Relaxed structures from a DFT study of these cases:
- Ru in place of one N atom in the top plane of the N-terminated ε-TaN(10-11) surface
- Ru in place of one N atom 0.8 Å below the N-terminated ε-TaN(10-11) surface
- Ru in place of one N atom 2.4 Å below the N-terminated ε-TaN(10-11) surface
- Ru in place of one N atom 4.8 Å below the N-terminated ε-TaN(10-11) surface

They can include metastable forms, forms that only their symmetry keeps from distorting, and reference structures, such as a clean host or a free molecule. Many lattices were held, and may come from another functional. Learned potentials proposed many of the starting structures, and made any amorphous part.

A slab (44 N, 1 Ru and 45 Ta atoms), relaxed in rev-vdW-DF2 with the first 33 atoms held:
90
Lattice="9.488 0 0 -3.4012 8.8574 0 0 0 25.2" pbc="T T F"
N 0.359 2.33 5.5
N 5.551 5.282 5.5
N 1.255 8.235 5.5
Ta 6.535 0.306 6.053
Ta 2.239 3.258 6.053
Ta -2.057 6.211 6.053
Ta 0.359 0.523 6.462
N 7.238 2.316 6.462
Ta 5.551 3.475 6.462
N 2.942 5.268 6.462
Ta 1.254 6.428 6.462
N -1.355 8.221 6.462
Ta 3.671 0.74 6.87
Ta -0.625 3.692 6.87
Ta 4.566 6.645 6.87
N 3.864 2.828 7.423
N -0.433 5.78 7.423
N 4.759 8.732 7.423
N 5.551 0.68 7.949
N 1.254 3.633 7.949
N 6.446 6.585 7.949
Ta 7.431 1.608 8.502
Ta 3.134 4.561 8.502
Ta -1.162 7.513 8.502
N 2.942 0.666 8.91
Ta 1.254 1.825 8.91
N -1.355 3.619 8.91
Ta 6.446 4.778 8.91
N 3.837 6.571 8.91
Ta 2.15 7.73 8.91
Ta 4.566 2.043 9.318
Ta 0.27 4.995 9.318
Ta 5.462 7.948 9.318
N -0.43 1.18 9.875
N 4.763 4.132 9.879
N 0.467 7.083 9.878
N 6.445 1.981 10.405
N 2.15 4.932 10.405
N -2.146 7.884 10.405
Ta 8.328 2.917 10.95
Ta 4.031 5.868 10.952
Ta -0.263 8.819 10.952
Ta 6.448 0.175 11.357
N 3.84 1.97 11.369
Ta 2.156 3.127 11.36
N -0.458 4.925 11.369
Ta -2.142 6.082 11.366
N 4.733 7.878 11.366
Ta 0.276 0.4 11.768
Ta 5.465 3.35 11.779
Ta 1.168 6.3 11.777
N 0.471 2.488 12.321
N 5.656 5.44 12.323
N 1.364 8.391 12.323
N 2.159 0.328 12.853
N 7.349 3.289 12.85
N 3.049 6.235 12.852
Ta 4.037 1.262 13.422
Ta -0.259 4.217 13.421
Ta 4.93 7.172 13.416
N 9.036 0.324 13.79
Ta 7.353 1.476 13.8
N 4.742 3.268 13.816
Ta 3.055 4.424 13.81
N 0.438 6.216 13.816
Ta -1.239 7.383 13.817
Ta 1.168 1.69 14.224
Ta 6.356 4.655 14.229
Ta 2.061 7.595 14.229
N 5.661 0.829 14.756
N 1.365 3.785 14.762
N 6.536 6.755 14.773
N 3.048 1.591 15.316
N -1.249 4.546 15.303
N 3.933 7.494 15.31
Ta 4.949 2.635 15.892
Ta 0.654 5.586 15.897
Ta 5.817 8.56 15.9
Ta 8.158 2.708 16.221
Ta 3.877 5.642 16.241
N 0.408 1.69 16.256
N 5.627 4.629 16.278
N 1.357 7.559 16.293
Ta -0.399 8.585 16.256
Ta 6.361 0.129 16.56
Ta 2.08 3.061 16.566
Ta -2.235 6.054 16.573
N 6.507 2.033 17.128
N 2.227 4.962 17.126
Ru -2.204 8.125 17.868

A slab (44 N, 1 Ru and 45 Ta atoms), relaxed in rev-vdW-DF2 with the first 33 atoms held:
90
Lattice="9.488 0 0 -3.4012 8.8574 0 0 0 25.2" pbc="T T F"
N 0.359 2.33 5.5
N 5.551 5.282 5.5
N 1.255 8.235 5.5
Ta 6.535 0.306 6.053
Ta 2.239 3.258 6.053
Ta -2.057 6.211 6.053
Ta 0.359 0.523 6.462
N 7.238 2.316 6.462
Ta 5.551 3.475 6.462
N 2.942 5.268 6.462
Ta 1.254 6.428 6.462
N -1.355 8.221 6.462
Ta 3.671 0.74 6.87
Ta -0.625 3.692 6.87
Ta 4.566 6.645 6.87
N 3.864 2.828 7.423
N -0.433 5.78 7.423
N 4.759 8.732 7.423
N 5.551 0.68 7.949
N 1.254 3.633 7.949
N 6.446 6.585 7.949
Ta 7.431 1.608 8.502
Ta 3.134 4.561 8.502
Ta -1.162 7.513 8.502
N 2.942 0.666 8.91
Ta 1.254 1.825 8.91
N -1.355 3.619 8.91
Ta 6.446 4.778 8.91
N 3.837 6.571 8.91
Ta 2.15 7.73 8.91
Ta 4.566 2.043 9.318
Ta 0.27 4.995 9.318
Ta 5.462 7.948 9.318
N -0.43 1.179 9.88
N 4.764 4.132 9.879
N 0.467 7.082 9.875
N 6.447 1.982 10.404
N 2.153 4.933 10.404
N -2.151 7.882 10.407
Ta -0.269 8.815 10.944
Ta 8.327 2.919 10.95
Ta 4.036 5.869 10.959
Ta 6.454 0.176 11.358
N 3.836 1.969 11.358
Ta 2.153 3.129 11.358
N -0.459 4.93 11.362
Ta -2.151 6.078 11.368
N 4.735 7.874 11.382
Ta 0.265 0.393 11.78
Ta 5.466 3.349 11.774
Ta 1.177 6.304 11.772
N 0.466 2.487 12.318
N 5.658 5.434 12.343
N 1.369 8.388 12.315
N 2.141 0.329 12.842
N 7.35 3.3 12.854
N 3.062 6.236 12.86
Ta 4.017 1.245 13.387
Ta -0.254 4.229 13.409
Ta 4.939 7.16 13.458
N 9.027 0.32 13.831
Ta 7.344 1.487 13.812
N 4.737 3.241 13.78
Ta 3.068 4.423 13.805
N 0.451 6.238 13.793
Ta -1.245 7.382 13.811
Ta 1.144 1.704 14.226
Ta 2.082 7.601 14.23
Ta 6.359 4.629 14.267
N 5.647 0.811 14.727
N 1.367 3.796 14.743
N 6.545 6.728 14.8
N 3.003 1.589 15.274
N -1.223 4.602 15.259
N 3.966 7.503 15.38
Ta 4.87 2.561 15.796
Ta 0.693 5.622 15.867
Ta 5.854 8.601 15.919
Ta 8.11 2.778 16.239
Ta -0.41 8.611 16.213
N 0.404 1.735 16.281
Ta 3.891 5.6 16.302
N 1.354 7.598 16.287
Ta 2.057 3.108 16.546
Ta 6.351 0.184 16.559
Ta -2.099 6.062 16.574
N 2.215 5.006 17.135
N -2.074 7.995 17.141
N 6.437 2.115 17.176
Ru 5.805 4.301 17.332

A slab (44 N, 1 Ru and 45 Ta atoms), relaxed in rev-vdW-DF2 with the first 33 atoms held:
90
Lattice="9.488 0 0 -3.4012 8.8574 0 0 0 25.2" pbc="T T F"
N 0.359 2.33 5.5
N 5.551 5.282 5.5
N 1.255 8.235 5.5
Ta 6.535 0.306 6.053
Ta 2.239 3.258 6.053
Ta -2.057 6.211 6.053
Ta 0.359 0.523 6.462
N 7.238 2.316 6.462
Ta 5.551 3.475 6.462
N 2.942 5.268 6.462
Ta 1.254 6.428 6.462
N -1.355 8.221 6.462
Ta 3.671 0.74 6.87
Ta -0.625 3.692 6.87
Ta 4.566 6.645 6.87
N 3.864 2.828 7.423
N -0.433 5.78 7.423
N 4.759 8.732 7.423
N 5.551 0.68 7.949
N 1.254 3.633 7.949
N 6.446 6.585 7.949
Ta 7.431 1.608 8.502
Ta 3.134 4.561 8.502
Ta -1.162 7.513 8.502
N 2.942 0.666 8.91
Ta 1.254 1.825 8.91
N -1.355 3.619 8.91
Ta 6.446 4.778 8.91
N 3.837 6.571 8.91
Ta 2.15 7.73 8.91
Ta 4.566 2.043 9.318
Ta 0.27 4.995 9.318
Ta 5.462 7.948 9.318
N -0.432 1.179 9.879
N 4.769 4.135 9.883
N 0.471 7.08 9.871
N 6.44 1.975 10.416
N 2.159 4.916 10.402
N -2.152 7.892 10.387
Ta -0.253 8.844 10.918
Ta 8.318 2.91 10.962
Ta 4.043 5.869 10.973
Ta -2.149 6.059 11.317
Ta 6.441 0.172 11.379
N 3.841 1.988 11.363
Ta 2.141 3.121 11.373
N -0.451 4.901 11.362
N 4.732 7.878 11.384
Ta 0.248 0.402 11.78
Ta 5.46 3.362 11.801
Ta 1.202 6.275 11.762
N 0.447 2.483 12.346
N 1.336 8.382 12.333
N 5.665 5.449 12.352
N 2.141 0.426 12.79
N 7.328 3.288 12.879
N 3.057 6.236 12.87
Ta 4.006 1.281 13.422
Ta -1.038 7.383 13.419
Ta -0.287 4.186 13.452
Ta 4.93 7.193 13.485
Ta 7.297 1.484 13.846
N 4.717 3.279 13.844
Ta 3.034 4.425 13.83
N 0.507 6.141 13.81
N 8.96 0.337 13.863
Ta 2.028 7.589 14.246
Ta 1.095 1.649 14.274
Ta 6.364 4.664 14.294
N 5.595 0.821 14.788
N 1.341 3.753 14.783
Ru -2.392 7.139 15.23
N 2.967 1.55 15.318
N 3.839 7.545 15.342
N -1.281 4.458 15.381
Ta 4.861 2.598 15.92
Ta 0.604 5.539 15.932
Ta 3.889 5.677 16.246
Ta 5.547 8.654 16.175
Ta 8.094 2.675 16.326
N 5.56 4.521 16.344
N 1.205 7.546 16.302
Ta -0.495 8.605 16.344
N 0.385 1.674 16.378
Ta 6.187 0.132 16.648
Ta 2.04 3.069 16.594
Ta 7.202 5.648 17.006
N 2.222 4.982 17.116
N 6.395 2.013 17.191
N -2.151 7.769 17.261

A slab (44 N, 1 Ru and 45 Ta atoms), relaxed in rev-vdW-DF2 with the first 33 atoms held:
90
Lattice="9.488 0 0 -3.4012 8.8574 0 0 0 25.2" pbc="T T F"
N 0.359 2.33 5.5
N 5.551 5.282 5.5
N 1.255 8.235 5.5
Ta 6.535 0.306 6.053
Ta 2.239 3.258 6.053
Ta -2.057 6.211 6.053
Ta 0.359 0.523 6.462
N 7.238 2.316 6.462
Ta 5.551 3.475 6.462
N 2.942 5.268 6.462
Ta 1.254 6.428 6.462
N -1.355 8.221 6.462
Ta 3.671 0.74 6.87
Ta -0.625 3.692 6.87
Ta 4.566 6.645 6.87
N 3.864 2.828 7.423
N -0.433 5.78 7.423
N 4.759 8.732 7.423
N 5.551 0.68 7.949
N 1.254 3.633 7.949
N 6.446 6.585 7.949
Ta 7.431 1.608 8.502
Ta 3.134 4.561 8.502
Ta -1.162 7.513 8.502
N 2.942 0.666 8.91
Ta 1.254 1.825 8.91
N -1.355 3.619 8.91
Ta 6.446 4.778 8.91
N 3.837 6.571 8.91
Ta 2.15 7.73 8.91
Ta 4.566 2.043 9.318
Ta 0.27 4.995 9.318
Ta 5.462 7.948 9.318
N -0.428 1.179 9.877
N 4.761 4.134 9.877
N 0.468 7.08 9.881
N 6.449 1.978 10.403
N 2.145 4.939 10.412
N -2.145 7.883 10.403
Ta -0.259 8.821 10.939
Ta 8.33 2.919 10.954
Ta 4.023 5.869 10.955
Ta 6.453 0.169 11.357
N 3.84 1.981 11.354
Ta 2.149 3.133 11.354
N -0.462 4.922 11.382
Ta -2.15 6.082 11.38
N 4.738 7.869 11.367
Ta 0.278 0.386 11.765
Ta 5.472 3.356 11.771
Ta 1.147 6.3 11.8
N 0.465 2.492 12.319
N 5.64 5.425 12.311
N 1.36 8.392 12.325
N 2.176 0.346 12.817
N 7.356 3.28 12.855
N 3.023 6.259 12.862
Ta 4.061 1.29 13.39
Ta 4.928 7.141 13.428
Ta -0.267 4.2 13.459
N 9.064 0.258 13.781
Ta 7.376 1.448 13.761
N 4.747 3.307 13.804
Ta 3.051 4.452 13.807
Ta -1.272 7.405 13.804
N 0.393 6.237 13.891
Ta 1.223 1.691 14.195
Ta 6.383 4.675 14.207
Ta 2.007 7.634 14.261
N 5.676 0.897 14.74
N 1.371 3.798 14.778
N 3.099 1.655 15.242
N 3.876 7.565 15.289
N -1.249 4.37 15.363
Ta 5.742 8.651 15.82
Ta 4.952 2.704 15.863
Ru -2.443 6.625 15.994
Ta 0.49 5.612 16.051
Ta -0.542 8.705 16.143
Ta 8.417 2.438 16.174
N 5.633 4.776 16.247
Ta 3.831 5.721 16.198
N 1.224 7.701 16.254
N 0.811 1.407 16.442
Ta 2.125 3.087 16.547
Ta 6.336 0.275 16.565
N 6.585 2.234 17.131
N 2.194 5.043 17.107
Ta 7.354 4.484 17.336
N -0.955 6.038 17.473

A slab (44 N, 1 Ru and 45 Ta atoms), relaxed in rev-vdW-DF2 with the first 33 atoms held:
90
Lattice="9.488 0 0 -3.4012 8.8574 0 0 0 25.2" pbc="T T F"
N 0.359 2.33 5.5
N 5.551 5.282 5.5
N 1.255 8.235 5.5
Ta 6.535 0.306 6.053
Ta 2.239 3.258 6.053
Ta -2.057 6.211 6.053
Ta 0.359 0.523 6.462
N 7.238 2.316 6.462
Ta 5.551 3.475 6.462
N 2.942 5.268 6.462
Ta 1.254 6.428 6.462
N -1.355 8.221 6.462
Ta 3.671 0.74 6.87
Ta -0.625 3.692 6.87
Ta 4.566 6.645 6.87
N 3.864 2.828 7.423
N -0.433 5.78 7.423
N 4.759 8.732 7.423
N 5.551 0.68 7.949
N 1.254 3.633 7.949
N 6.446 6.585 7.949
Ta 7.431 1.608 8.502
Ta 3.134 4.561 8.502
Ta -1.162 7.513 8.502
N 2.942 0.666 8.91
Ta 1.254 1.825 8.91
N -1.355 3.619 8.91
Ta 6.446 4.778 8.91
N 3.837 6.571 8.91
Ta 2.15 7.73 8.91
Ta 4.566 2.043 9.318
Ta 0.27 4.995 9.318
Ta 5.462 7.948 9.318
N -0.431 1.181 9.871
N 4.762 4.13 9.878
N 0.468 7.085 9.877
N 6.448 1.98 10.406
N 2.147 4.938 10.409
N -2.138 7.876 10.401
Ta 8.328 2.925 10.952
Ta 4.031 5.867 10.95
Ta -0.26 8.824 10.953
Ta 6.458 0.175 11.359
N 3.835 1.979 11.367
Ta 2.149 3.132 11.358
N -0.466 4.935 11.38
Ta -2.157 6.081 11.384
N 4.744 7.869 11.365
Ta 0.294 0.389 11.74
Ta 5.466 3.353 11.782
Ta 1.156 6.308 11.778
N 0.467 2.499 12.318
N 5.643 5.421 12.315
N 1.362 8.405 12.312
N 7.359 3.285 12.848
N 3.039 6.243 12.845
N 2.156 0.335 12.868
Ta 4.032 1.288 13.423
Ta 4.945 7.153 13.427
Ta -0.278 4.222 13.457
N 9.041 0.287 13.681
Ta 7.389 1.475 13.775
N 4.73 3.298 13.817
Ta 3.028 4.443 13.811
N 0.4 6.247 13.805
Ta -1.306 7.382 13.887
Ta 1.13 1.678 14.202
Ta 6.392 4.659 14.225
Ta 2.038 7.632 14.216
N 5.685 0.872 14.746
N 1.328 3.781 14.796
N 3.04 1.662 15.279
N 3.909 7.491 15.263
N -1.222 4.588 15.495
Ru 5.621 8.742 15.748
Ta 0.723 5.648 15.842
Ta 5.014 2.695 15.874
N 5.637 4.745 16.239
Ta 3.869 5.668 16.202
Ta -0.39 8.686 16.23
Ta 8.364 2.632 16.347
N 1.384 7.647 16.3
Ta -2.327 6.38 16.38
Ta 6.414 0.152 16.504
Ta 2.053 3.011 16.611
N 6.611 2.105 17.081
N 2.213 5 17.096
N -1.53 7.691 17.643
N 0.389 2.447 17.708
Ta 0.668 0.455 17.794

A slab (44 N, 1 Ru and 45 Ta atoms), relaxed in rev-vdW-DF2 with the first 33 atoms held:
90
Lattice="9.488 0 0 -3.4012 8.8574 0 0 0 25.2" pbc="T T F"
N 0.359 2.33 5.5
N 5.551 5.282 5.5
N 1.255 8.235 5.5
Ta 6.535 0.306 6.053
Ta 2.239 3.258 6.053
Ta -2.057 6.211 6.053
Ta 0.359 0.523 6.462
N 7.238 2.316 6.462
Ta 5.551 3.475 6.462
N 2.942 5.268 6.462
Ta 1.254 6.428 6.462
N -1.355 8.221 6.462
Ta 3.671 0.74 6.87
Ta -0.625 3.692 6.87
Ta 4.566 6.645 6.87
N 3.864 2.828 7.423
N -0.433 5.78 7.423
N 4.759 8.732 7.423
N 5.551 0.68 7.949
N 1.254 3.633 7.949
N 6.446 6.585 7.949
Ta 7.431 1.608 8.502
Ta 3.134 4.561 8.502
Ta -1.162 7.513 8.502
N 2.942 0.666 8.91
Ta 1.254 1.825 8.91
N -1.355 3.619 8.91
Ta 6.446 4.778 8.91
N 3.837 6.571 8.91
Ta 2.15 7.73 8.91
Ta 4.566 2.043 9.318
Ta 0.27 4.995 9.318
Ta 5.462 7.948 9.318
N -0.428 1.182 9.903
N 4.744 4.127 9.896
N 0.459 7.089 9.882
N 6.452 1.978 10.422
N 2.144 5.031 10.363
N -2.165 7.889 10.415
Ta 8.335 2.938 10.994
Ta 2.376 3.143 11.03
Ta 4.01 5.89 10.966
Ta -0.282 8.789 10.975
Ta 6.428 0.176 11.388
N 3.914 1.887 11.385
N -0.541 4.961 11.364
Ta -2.215 6.097 11.377
N 4.706 7.88 11.401
Ta 0.27 0.393 11.841
Ta 5.437 3.331 11.806
Ta 1.107 6.284 11.804
N 5.588 5.425 12.361
N 1.342 8.371 12.355
Ru 1.027 2.889 12.801
N 2.13 0.23 12.906
N 7.237 3.305 12.893
N 2.979 6.211 12.884
Ta 3.959 1.222 13.477
Ta -0.594 4.41 13.546
Ta 4.85 7.134 13.474
N 8.972 0.196 13.902
Ta 7.354 1.474 13.86
N 4.627 3.231 13.859
Ta 2.988 4.427 13.885
N 0.391 6.228 13.881
Ta -1.327 7.328 13.896
Ta 6.187 4.626 14.314
Ta 1.988 7.584 14.273
Ta 1.118 1.327 14.569
N 5.623 0.828 14.786
N 1.26 3.735 14.847
N 6.439 6.69 14.87
N 3.826 7.457 15.351
N 3.021 1.52 15.466
N -1.408 4.518 15.473
Ta 4.877 2.589 15.958
Ta 0.576 5.556 15.962
Ta 5.693 8.427 16.069
Ta 8.114 2.634 16.325
Ta 3.767 5.627 16.306
N 5.487 4.578 16.383
N 1.265 7.548 16.357
Ta -0.527 8.494 16.366
N 0.351 1.596 16.546
Ta 6.281 0.101 16.613
Ta 1.97 3.057 16.653
Ta 7.117 5.97 16.679
N 6.437 1.996 17.197
N 2.127 4.954 17.215
N -2.196 7.848 17.279

A slab (44 N, 1 Ru and 45 Ta atoms), relaxed in rev-vdW-DF2 with the first 33 atoms held:
90
Lattice="9.488 0 0 -3.4012 8.8574 0 0 0 25.2" pbc="T T F"
N 0.359 2.33 5.5
N 5.551 5.282 5.5
N 1.255 8.235 5.5
Ta 6.535 0.306 6.053
Ta 2.239 3.258 6.053
Ta -2.057 6.211 6.053
Ta 0.359 0.523 6.462
N 7.238 2.316 6.462
Ta 5.551 3.475 6.462
N 2.942 5.268 6.462
Ta 1.254 6.428 6.462
N -1.355 8.221 6.462
Ta 3.671 0.74 6.87
Ta -0.625 3.692 6.87
Ta 4.566 6.645 6.87
N 3.864 2.828 7.423
N -0.433 5.78 7.423
N 4.759 8.732 7.423
N 5.551 0.68 7.949
N 1.254 3.633 7.949
N 6.446 6.585 7.949
Ta 7.431 1.608 8.502
Ta 3.134 4.561 8.502
Ta -1.162 7.513 8.502
N 2.942 0.666 8.91
Ta 1.254 1.825 8.91
N -1.355 3.619 8.91
Ta 6.446 4.778 8.91
N 3.837 6.571 8.91
Ta 2.15 7.73 8.91
Ta 4.566 2.043 9.318
Ta 0.27 4.995 9.318
Ta 5.462 7.948 9.318
N -0.438 1.168 9.907
N 4.75 4.12 9.908
N 0.472 7.092 9.886
N 6.396 1.945 10.378
N 2.172 5.048 10.358
N -2.13 7.83 10.397
Ta 8.085 3.04 10.925
Ta 4.064 5.88 10.959
Ta -0.259 8.799 10.988
Ta 6.464 0.163 11.383
N 3.962 1.889 11.405
Ta 2.602 3.374 11.382
N -0.457 4.948 11.383
Ta -2.142 6.051 11.392
N 4.695 7.799 11.389
Ru 0.703 2.251 11.556
Ta 5.477 3.334 11.837
Ta 1.179 6.297 11.8
Ta 0.281 0.012 11.953
N 5.669 5.402 12.381
N 1.402 8.354 12.351
N 2.232 0.226 12.941
N 7.355 3.293 12.902
N 3.067 6.203 12.898
Ta -0.211 4.163 13.408
Ta 4.094 1.206 13.473
Ta 4.917 7.059 13.521
Ta 7.437 1.431 13.81
N 0.498 6.158 13.849
N 9.088 0.189 13.933
N 4.786 3.216 13.893
Ta 3.117 4.402 13.895
Ta -1.185 7.289 13.885
Ta 1.216 1.613 14.241
Ta 6.393 4.596 14.287
Ta 2.093 7.559 14.271
N 5.735 0.796 14.801
N 1.402 3.715 14.788
N 6.588 6.672 14.842
N 3.09 1.535 15.349
N -1.209 4.482 15.337
N 3.957 7.43 15.386
Ta 0.695 5.522 15.921
Ta 5 2.582 15.956
Ta 5.882 8.477 15.979
N 0.484 1.602 16.336
Ta 8.234 2.638 16.259
Ta 3.92 5.585 16.315
N 1.375 7.52 16.337
Ta -0.366 8.545 16.286
N 5.671 4.564 16.361
Ta 6.41 0.075 16.607
Ta 2.112 3.011 16.585
Ta -2.164 5.966 16.621
N 6.588 1.976 17.161
N 2.249 4.91 17.168
N -2.012 7.863 17.188
